Relaxed surfaces of KAs4O6I (P6/mmm)

Miller indices refer to the conventional cell with roughly a = 5.3 Å, c = 9.1 Å. A slab's termination, or an adsorbate's site, needn't be the most stable one. Unless it was free, the lattice is the bulk crystal's, which may come from another functional.

A (0001) slab (16 As, 4 I, 4 K and 24 O atoms), relaxed in r2SCAN+rVV10:
48
Lattice="5.2767 0 0 0 9.1395 0 0 0 33.578" pbc="T T F"
I 0 0 8.119
As 2.638 1.527 9.667
As 0 3.045 9.744
As 0 6.094 9.744
As 2.638 7.613 9.667
O 2.638 0 10.625
O 1.335 2.307 10.685
O 3.941 2.307 10.685
O 0 4.57 10.731
O 1.335 6.833 10.685
O 3.941 6.833 10.685
K 0 0 12.205
K 2.638 4.57 12.345
O 2.638 0 13.847
O 1.319 2.287 13.862
O 3.958 2.287 13.862
O 0 4.57 13.877
O 1.319 6.852 13.862
O 3.958 6.852 13.862
As 2.638 1.518 14.83
As 0 3.041 14.844
As 0 6.098 14.844
As 2.638 7.621 14.83
I 0 0 16.8
I 2.638 4.57 16.778
As 2.638 1.528 18.734
As 0 3.051 18.748
As 0 6.088 18.748
As 2.638 7.611 18.734
O 2.638 0 19.701
O 1.319 2.283 19.716
O 3.957 2.283 19.716
O 0 4.57 19.731
O 1.319 6.857 19.716
O 3.957 6.857 19.716
K 0 0 21.233
K 2.638 4.57 21.373
O 2.638 0 22.847
O 1.303 2.263 22.893
O 3.974 2.263 22.893
O 1.303 6.877 22.893
O 3.974 6.877 22.893
O 0 4.57 22.953
As 2.638 1.525 23.834
As 2.638 7.615 23.834
As 0 3.043 23.911
As 0 6.097 23.911
I 2.638 4.57 25.459

A (0001) slab (24 As, 6 I, 6 K and 36 O atoms), relaxed in r2SCAN+rVV10 with the first 26 atoms held:
72
Lattice="5.2767 0 0 0 9.1395 0 0 0 42.587" pbc="T T F"
I 0 0 16.789
I 2.638 4.57 16.789
As 2.638 1.523 18.738
As 0 3.046 18.738
As 0 6.093 18.738
As 2.638 7.616 18.738
O 2.638 0 19.713
O 1.319 2.285 19.713
O 3.958 2.285 19.713
O 0 4.57 19.713
O 1.319 6.855 19.713
O 3.958 6.855 19.713
K 0 0 21.293
K 2.638 4.57 21.293
O 2.638 0 22.874
O 1.319 2.285 22.874
O 3.958 2.285 22.874
O 0 4.57 22.874
O 1.319 6.855 22.874
O 3.958 6.855 22.874
As 2.638 1.523 23.849
As 0 3.046 23.849
As 0 6.093 23.849
As 2.638 7.616 23.849
I 0 0 25.798
I 2.638 4.57 25.798
I 0 0 8.119
As 2.638 1.527 9.667
As 0 3.045 9.744
As 0 6.094 9.744
As 2.638 7.613 9.667
O 2.638 0 10.625
O 1.335 2.307 10.685
O 3.941 2.307 10.685
O 0 4.57 10.731
O 1.335 6.833 10.685
O 3.941 6.833 10.685
K 0 0 12.205
K 2.638 4.57 12.345
O 2.638 0 13.847
O 1.319 2.287 13.862
O 3.958 2.287 13.862
O 0 4.57 13.877
O 1.319 6.852 13.862
O 3.958 6.852 13.862
As 2.638 1.518 14.83
As 0 3.041 14.844
As 0 6.098 14.844
As 2.638 7.621 14.83
As 2.638 1.528 27.743
As 2.638 7.611 27.743
As 0 3.051 27.757
As 0 6.088 27.757
O 2.638 0 28.71
O 1.319 2.283 28.725
O 3.957 2.283 28.725
O 0 4.57 28.74
O 1.319 6.857 28.725
O 3.957 6.857 28.725
K 0 0 30.242
K 2.638 4.57 30.382
O 2.638 0 31.856
O 1.303 2.263 31.902
O 3.974 2.263 31.902
O 1.303 6.877 31.902
O 3.974 6.877 31.902
O 0 4.57 31.962
As 2.638 1.525 32.843
As 2.638 7.615 32.843
As 0 3.043 32.92
As 0 6.097 32.92
I 2.638 4.57 34.468
